Relaxed structures: P-31m Ta2N(10-10) on Fm-3m Co(110)

2 cells of Ta2N(10-10) on 6 of Co(110), with [0001] along [1-10]; the film is strained by +0.6% and −0.5% in the plane and −0.1% along its normal. The learned potential PET-MAD placed the film on the substrate, for up to three pairs of terminations. DFT then relaxed up to 6 Å on each side of the interface, with the rest of the substrate held and the rest of the film rigid, and the same atoms of each slab alone.

The interface (60 Co, 18 N and 36 Ta atoms), relaxed in r2SCAN+rVV10:
114
Lattice="4.953 0 0 0 10.5068 0 0 0 38.4" pbc="T T F"
Co 1.238 1.751 6.638
Co 3.715 1.751 6.638
Co 1.238 5.253 6.638
Co 3.715 5.253 6.638
Co 1.238 8.756 6.638
Co 3.715 8.756 6.638
Co 0 0 7.877
Co 2.477 0 7.877
Co 0 3.502 7.877
Co 2.477 3.502 7.877
Co 0 7.005 7.877
Co 2.477 7.005 7.877
Co 1.238 1.751 9.115
Co 3.715 1.751 9.115
Co 1.238 5.253 9.115
Co 3.715 5.253 9.115
Co 1.238 8.756 9.115
Co 3.715 8.756 9.115
Co 0 0 10.353
Co 2.477 0 10.353
Co 0 3.502 10.353
Co 2.477 3.502 10.353
Co 0 7.005 10.353
Co 2.477 7.005 10.353
Co 1.238 1.751 11.591
Co 3.715 1.751 11.591
Co 1.238 5.253 11.591
Co 3.715 5.253 11.591
Co 1.238 8.756 11.591
Co 3.715 8.756 11.591
Co 2.479 0.016 12.824
Co 4.95 0.015 12.829
Co 0 3.503 12.845
Co 2.476 3.503 12.832
Co 0.002 6.989 12.83
Co 2.474 6.989 12.825
Co 1.237 1.78 14.089
Co 3.719 1.78 14.1
Co 1.234 5.226 14.101
Co 3.716 5.226 14.091
Co 1.239 8.755 14.055
Co 3.714 8.755 14.055
Co 2.469 0.026 15.246
Co 0.013 0.028 15.261
Co 2.476 3.504 15.324
Co 2.484 6.979 15.25
Co 4.94 6.977 15.264
Co 0 3.504 15.374
Co 1.224 8.716 16.459
Co 3.731 8.798 16.457
Co 1.232 1.75 16.619
Co 3.724 1.723 16.637
Co 1.229 5.284 16.643
Co 3.72 5.256 16.626
Co 2.571 7.088 17.626
Co 2.384 10.431 17.621
Co 2.474 3.501 17.711
Co 4.942 7.076 17.7
Co 0.012 10.439 17.697
Co 0.001 3.499 17.899
Ta 1.362 1.726 19.469
Ta 3.591 5.261 19.471
N 2.478 3.492 19.641
Ta 1.355 7.028 19.73
Ta 3.597 10.46 19.727
N 2.477 8.743 19.767
N 0.027 0.897 21.026
Ta 3.76 2.636 21.032
Ta 1.193 4.347 21.032
N 4.925 6.086 21.029
Ta 3.766 7.867 21.109
Ta 1.188 9.624 21.108
Ta 1.23 1.742 22.579
N 2.477 3.492 22.584
Ta 3.723 5.242 22.58
N 2.477 8.745 22.641
Ta 1.201 6.996 22.651
Ta 3.752 10.494 22.651
N 2.471 0.874 24.134
Ta 3.731 2.624 24.125
Ta 1.223 4.359 24.124
N 2.482 6.11 24.135
Ta 3.725 7.865 24.158
Ta 1.228 9.626 24.156
Ta 1.216 1.737 25.662
N 0.003 3.491 25.66
Ta 3.734 5.245 25.663
Ta 1.216 6.99 25.662
N 0.003 8.745 25.66
Ta 3.734 10.498 25.663
N 2.478 0.866 27.184
Ta 3.728 2.625 27.182
Ta 1.229 4.355 27.181
N 2.478 6.119 27.184
Ta 3.728 7.879 27.182
Ta 1.229 9.608 27.181
Ta 3.733 0.008 28.708
Ta 1.22 1.72 28.706
N 2.478 3.49 28.71
Ta 3.733 5.261 28.708
Ta 1.22 6.973 28.706
N 2.478 8.744 28.71
Ta 3.737 2.591 30.234
Ta 1.216 4.385 30.23
Ta 3.737 7.844 30.234
Ta 1.216 9.638 30.23
N 0.003 0.861 30.308
N 0.003 6.115 30.308
Ta 1.441 1.787 31.609
Ta 3.515 5.191 31.613
Ta 1.441 7.041 31.609
Ta 3.515 10.445 31.613
N 2.476 3.491 31.759
N 2.476 8.744 31.759

The strained slab of P-31m Ta2N(10-10) alone (18 N and 36 Ta atoms), relaxed in r2SCAN+rVV10:
54
Lattice="4.953 0 0 0 10.5068 0 0 0 25.6" pbc="T T F"
N 2.477 3.495 6.742
N 2.477 8.749 6.742
Ta 1.404 1.822 6.862
Ta 3.55 5.168 6.862
Ta 1.404 7.075 6.862
Ta 3.55 10.422 6.862
N 0 0.868 8.15
Ta 3.742 2.61 8.2
Ta 1.212 4.38 8.2
N 0.001 6.122 8.15
Ta 3.742 7.863 8.2
Ta 1.212 9.634 8.2
Ta 3.728 0.004 9.732
Ta 1.227 1.732 9.731
Ta 3.728 5.258 9.732
Ta 1.227 6.985 9.731
N 2.477 3.495 9.764
N 2.477 8.748 9.764
N 2.478 0.868 11.278
Ta 3.731 2.625 11.27
Ta 1.224 4.364 11.269
N 2.478 6.122 11.278
Ta 3.731 7.879 11.27
Ta 1.224 9.618 11.269
Ta 1.217 1.74 12.8
N 0.004 3.494 12.798
Ta 3.735 5.248 12.801
Ta 1.217 6.993 12.8
N 0.004 8.748 12.798
Ta 3.735 10.501 12.801
N 2.479 0.869 14.322
Ta 3.728 2.628 14.32
Ta 1.23 4.358 14.319
N 2.479 6.122 14.322
Ta 3.728 7.882 14.32
Ta 1.23 9.611 14.319
Ta 3.734 0.011 15.846
Ta 1.22 1.723 15.844
N 2.479 3.493 15.848
Ta 3.734 5.264 15.846
Ta 1.22 6.976 15.844
N 2.479 8.747 15.848
N 0.003 0.864 17.447
Ta 3.738 2.594 17.372
Ta 1.216 4.388 17.369
N 0.003 6.118 17.447
Ta 3.738 7.847 17.372
Ta 1.216 9.641 17.369
Ta 1.441 1.79 18.747
Ta 1.441 7.044 18.747
Ta 3.516 5.194 18.751
Ta 3.516 10.448 18.751
N 2.477 3.494 18.897
N 2.477 8.747 18.897
